Relaxed point defects in Sr2GeO4 (Pna21)

Each is one defect in a periodic cell, named by the atoms that it adds and removes. Nearby atoms may have rearranged, and its site needn't be the most stable one. Unless it was free, the lattice is the bulk crystal's, which may come from another functional.

Ga in place of one Ge atom (GaGe15O64Sr32, charge +1), loosely relaxed in HSE06:
112
Lattice="0 5.8771 -9.9356 0 -5.8771 -9.9356 -14.3065 0 0" pbc="T T T"
O -11.461 0.744 -18.567
O -6.681 0.119 -17.71
O -0.143 -0.268 -17.235
Sr -8.966 1.305 -17.146
O -3.613 0.002 -16.284
Sr -12.579 1.105 -16.34
Sr -5.447 1.713 -16.251
O -9.974 -0.271 -15.571
Ge -3.786 -1.254 -15.054
Ge -10.933 -1.667 -15.02
Sr -0.622 -1.29 -14.918
O -0.555 1.265 -14.868
Sr -7.794 -1.722 -14.814
O -7.722 1.582 -14.845
O -5.376 -1.919 -14.696
O -12.513 -0.959 -14.705
O -12.264 2.192 -13.976
O -5.146 0.874 -13.803
O -2.84 -0.831 -13.589
Sr -2.909 1.711 -13.565
O -10.061 -2.096 -13.513
O -9.856 3.577 -13.491
Sr -9.926 1.032 -13.434
Ge -6.788 1.269 -13.366
Ge -13.921 1.719 -13.445
O -0.301 3.223 -12.804
O -0.442 -2.732 -12.663
O -7.577 -0.161 -12.642
O -7.145 -3.226 -12.363
O -14.025 0.435 -12.263
O -6.993 2.632 -12.278
Sr -12.455 -1.572 -12.164
Sr -5.32 -1.38 -12.187
Sr -5.268 4.498 -12.171
Sr -12.434 4.368 -12.058
O -3.462 2.878 -11.395
O -3.535 -2.962 -11.334
Sr -1.725 -1.15 -11.266
O -10.661 0.019 -11.277
Sr -1.722 4.735 -11.298
Sr -8.887 -1.795 -11.182
Sr -8.846 4.078 -11.241
O -11.409 -3.164 -10.602
O -4.27 0.211 -10.639
O -11.446 2.706 -10.607
Ge -10.521 -4.616 -10.053
Ge -3.376 -4.204 -10.085
Ge -3.363 1.664 -10.115
Sr -6.538 -4.317 -9.977
Ge -10.532 1.276 -10.047
Sr -6.517 1.579 -9.952
Sr -13.685 -4.504 -9.949
O -6.58 -1.756 -9.855
O -13.693 -1.208 -9.883
Sr -13.669 1.328 -9.925
O -13.687 4.68 -9.914
O -1.764 -4.822 -9.763
O -1.757 1.034 -9.773
O -6.517 4.101 -9.838
O -8.92 -3.983 -9.706
O -8.923 1.897 -9.711
O -1.977 3.923 -8.906
O -1.963 -1.952 -8.84
O -9.107 4.891 -8.818
O -9.133 -0.962 -8.699
O -4.272 -3.757 -8.603
Sr -4.25 -1.221 -8.552
O -4.258 2.126 -8.636
O -11.414 0.857 -8.55
Sr -11.371 4.126 -8.523
Ge -0.334 4.309 -8.457
Sr -4.239 4.675 -8.528
Sr -11.413 -1.709 -8.44
Ge -0.308 -1.588 -8.409
Ge -7.457 -1.348 -8.355
Ge -7.455 4.509 -8.382
O -13.862 -3.068 -7.754
O -6.708 0.16 -7.771
O -13.91 2.835 -7.782
Sr -1.876 1.621 -7.27
Sr -1.841 -4.24 -7.246
O -7.247 -2.632 -7.181
O -0.088 -0.286 -7.245
Sr -9.014 1.337 -7.239
O -7.314 3.207 -7.202
O -10.781 -3.044 -6.471
O -3.65 -0.034 -6.381
Sr -12.682 1.327 -6.335
Sr -5.429 1.743 -6.339
O -10.787 2.965 -6.33
O -2.908 3.184 -5.716
O -2.763 -2.642 -5.635
O -10.919 -0.222 -5.463
Ge -3.761 -1.255 -5.11
Ga -11.073 -2.313 -4.882
Sr -0.658 -1.201 -4.941
O -0.651 1.329 -4.919
O -7.966 1.441 -4.907
Sr -7.737 -1.772 -4.817
O -12.154 -0.75 -4.765
O -5.31 -1.986 -4.727
O -5.256 0.961 -3.948
O -12.391 2.102 -3.884
O -2.861 -0.731 -3.648
Sr -2.988 1.785 -3.61
Sr -10.192 1.236 -3.527
Ge -6.914 1.246 -3.466
Ge -14.032 1.69 -3.443
O -7.5 -0.213 -2.653
O -14.171 0.314 -2.362
O -10.643 0.04 -1.393
O -4.269 0.224 -0.697

Ga in place of one Ge atom (GaGe15O64Sr32, atomic moments summing to 0.9 μB), loosely relaxed in HSE06:
112
Lattice="0 5.8771 -9.9356 0 -5.8771 -9.9356 -14.3065 0 0" pbc="T T T"
O -11.447 0.747 -18.552
O -6.691 0.124 -17.692
O -0.114 -0.275 -17.222
Sr -8.984 1.304 -17.149
O -3.625 -0.014 -16.293
Sr -12.575 1.166 -16.286
Sr -5.442 1.737 -16.233
O -9.943 -0.282 -15.547
Ge -10.915 -1.681 -15.018
Ge -3.77 -1.256 -15.046
Sr -0.603 -1.287 -14.891
O -0.589 1.258 -14.855
Sr -7.791 -1.708 -14.819
O -7.734 1.662 -14.842
O -5.366 -1.911 -14.705
O -12.488 -0.962 -14.685
O -12.312 2.138 -13.905
O -5.158 0.941 -13.795
O -2.854 -0.805 -13.574
O -10.038 -2.193 -13.544
Sr -10.028 1.213 -13.522
Sr -2.894 1.73 -13.528
O -9.91 3.734 -13.525
Ge -6.815 1.298 -13.364
Ge -13.947 1.675 -13.412
O -0.437 -2.747 -12.695
O -7.557 -0.169 -12.679
O -0.384 3.147 -12.739
O -7.083 -3.213 -12.317
O -14.11 0.358 -12.261
Sr -12.442 -1.592 -12.169
Sr -5.305 -1.356 -12.191
O -7.023 2.631 -12.24
Sr -5.289 4.506 -12.177
Sr -12.446 4.337 -12.145
O -10.641 0.049 -11.36
O -3.489 2.891 -11.353
O -3.513 -2.969 -11.332
Sr -1.711 -1.162 -11.27
Sr -8.862 4.108 -11.265
Sr -1.719 4.713 -11.274
Sr -8.887 -1.781 -11.247
O -11.431 -3.144 -10.562
O -4.276 0.219 -10.62
O -11.428 2.72 -10.648
Ge -10.532 -4.602 -10.058
Ge -3.373 -4.205 -10.077
Ge -10.53 1.277 -10.098
Ge -3.375 1.667 -10.086
Sr -6.535 -4.281 -9.952
Sr -13.676 -4.553 -9.914
O -6.555 -1.731 -9.879
O -13.706 -1.214 -9.889
Sr -13.676 1.329 -9.931
Sr -6.529 1.6 -9.929
O -13.697 4.636 -9.892
O -6.519 4.127 -9.848
O -1.77 -4.834 -9.731
O -8.921 -3.985 -9.723
O -1.769 1.038 -9.748
O -8.932 1.905 -9.722
O -1.979 3.92 -8.857
O -1.972 -1.958 -8.839
O -9.125 -0.967 -8.786
O -9.107 4.895 -8.823
O -4.278 -3.749 -8.603
O -11.439 0.836 -8.625
O -4.269 2.128 -8.605
Sr -4.25 -1.217 -8.543
Sr -11.384 4.125 -8.549
Sr -4.25 4.675 -8.532
Sr -11.392 -1.71 -8.428
Ge -0.314 -1.592 -8.412
Ge -7.461 -1.348 -8.394
Ge -0.324 4.28 -8.42
Ge -7.455 4.518 -8.384
O -6.731 0.145 -7.753
O -13.882 -3.07 -7.741
O -13.907 2.803 -7.739
O -0.107 -0.279 -7.263
Sr -1.84 -4.259 -7.224
O -7.25 -2.654 -7.242
Sr -9.043 1.332 -7.237
Sr -1.864 1.609 -7.236
O -7.293 3.202 -7.228
O -10.759 -3.042 -6.428
O -3.649 -0.033 -6.368
O -10.814 2.984 -6.365
Sr -12.612 1.224 -6.311
Sr -5.45 1.735 -6.314
O -10.464 -0.178 -5.727
O -2.871 3.185 -5.673
O -2.848 -2.686 -5.647
Ge -3.778 -1.26 -5.103
Ga -11.003 -1.926 -5.042
Sr -7.776 -1.704 -4.884
Sr -0.628 -1.257 -4.948
O -0.647 1.272 -4.903
O -7.86 1.519 -4.914
O -5.362 -1.929 -4.746
O -12.461 -0.849 -4.698
O -5.205 0.974 -3.903
O -12.381 2.064 -3.874
O -2.87 -0.781 -3.635
Sr -10.172 1.137 -3.598
Sr -2.937 1.754 -3.59
Ge -6.868 1.281 -3.446
Ge -14.02 1.65 -3.435
O -7.51 -0.181 -2.678
O -14.205 0.323 -2.3
O -10.666 0.053 -1.393
O -4.269 0.225 -0.692

Ga in place of one Ge atom (GaGe15O64Sr32, charge -1), relaxed in HSE06:
112
Lattice="0 5.8771 -9.9356 0 -5.8771 -9.9356 -14.3065 0 0" pbc="T T T"
O -11.446 0.772 -18.555
O -6.72 0.15 -17.679
O -0.1 -0.287 -17.205
Sr -9.016 1.345 -17.152
Sr -1.845 1.594 -17.15
O -3.639 -0.034 -16.3
Sr -12.564 1.204 -16.233
Sr -5.444 1.768 -16.222
O -10.016 -0.243 -15.576
Ge -10.928 -1.679 -15.034
Ge -3.779 -1.265 -15.041
Sr -7.786 -1.623 -14.885
Sr -0.609 -1.316 -14.884
O -0.641 1.236 -14.843
O -7.751 1.68 -14.849
O -5.383 -1.89 -14.699
O -12.524 -1.029 -14.69
O -5.169 0.983 -13.798
O -12.359 1.967 -13.798
O -10.021 -2.166 -13.57
O -2.873 -0.812 -13.565
Sr -10.069 1.28 -13.535
Sr -2.9 1.733 -13.501
O -9.988 3.751 -13.503
Ge -6.832 1.328 -13.369
Ge -14.013 1.606 -13.373
O -0.424 -2.786 -12.699
O -7.546 -0.158 -12.696
O -0.447 3.078 -12.698
O -7.035 -3.215 -12.231
Sr -12.451 -1.603 -12.183
Sr -5.302 -1.344 -12.187
O -14.218 0.277 -12.242
O -7.029 2.645 -12.227
Sr -12.434 4.28 -12.249
O -10.659 0.044 -11.365
O -3.507 -2.977 -11.329
Sr -8.878 -1.761 -11.281
Sr -1.712 -1.186 -11.259
O -3.518 2.904 -11.323
Sr -8.883 4.122 -11.292
Sr -1.71 4.687 -11.258
O -11.429 -3.15 -10.588
O -4.262 0.221 -10.616
O -11.446 2.704 -10.62
Ge -10.534 -4.609 -10.077
Ge -3.372 -4.209 -10.07
Ge -10.528 1.264 -10.094
Ge -3.371 1.67 -10.068
Sr -13.674 -4.578 -9.914
Sr -6.533 -4.243 -9.914
O -6.513 -1.698 -9.882
O -13.695 -1.25 -9.883
Sr -13.669 1.305 -9.91
Sr -6.534 1.632 -9.92
O -6.525 4.181 -9.88
O -13.701 4.622 -9.878
O -8.929 1.906 -9.751
O -1.771 -4.84 -9.72
O -8.927 -3.984 -9.735
O -1.766 1.045 -9.729
O -9.106 -0.968 -8.873
O -1.976 -1.957 -8.832
O -1.978 3.915 -8.823
O -9.121 4.894 -8.831
O -4.278 -3.748 -8.598
O -11.427 0.801 -8.617
O -4.277 2.125 -8.594
Sr -11.357 -1.739 -8.468
Sr -4.25 -1.21 -8.533
Sr -11.402 4.133 -8.549
Sr -4.257 4.666 -8.535
Ge -0.311 -1.61 -8.409
Ge -7.457 -1.328 -8.418
Ge -0.314 4.262 -8.399
Ge -7.46 4.549 -8.411
O -13.908 -3.095 -7.729
O -6.724 0.152 -7.749
O -13.893 2.782 -7.725
O -7.247 -2.657 -7.292
O -0.102 -0.276 -7.287
O -7.236 3.226 -7.277
Sr -9.007 1.341 -7.221
Sr -1.836 1.597 -7.216
O -10.766 -2.98 -6.406
O -3.632 -0.036 -6.359
O -10.803 2.979 -6.371
Sr -12.544 1.123 -6.268
Sr -5.44 1.751 -6.287
O -2.927 -2.73 -5.656
O -10.023 -0.179 -5.695
O -2.887 3.162 -5.65
Ga -10.961 -1.688 -5.115
Ge -3.801 -1.271 -5.105
Sr -7.876 -1.627 -4.958
Sr -0.607 -1.297 -4.958
O -0.635 1.258 -4.903
O -7.744 1.711 -4.91
O -5.418 -1.873 -4.774
O -12.595 -0.972 -4.732
O -5.165 0.994 -3.856
O -12.342 1.995 -3.849
O -2.889 -0.825 -3.629
Sr -10.074 1.134 -3.624
Sr -2.891 1.724 -3.566
Ge -6.83 1.34 -3.434
Ge -13.995 1.608 -3.436
O -7.553 -0.139 -2.757
Sr -5.315 -1.338 -2.264
O -14.227 0.297 -2.291
O -10.676 0.044 -1.403
O -4.268 0.223 -0.68
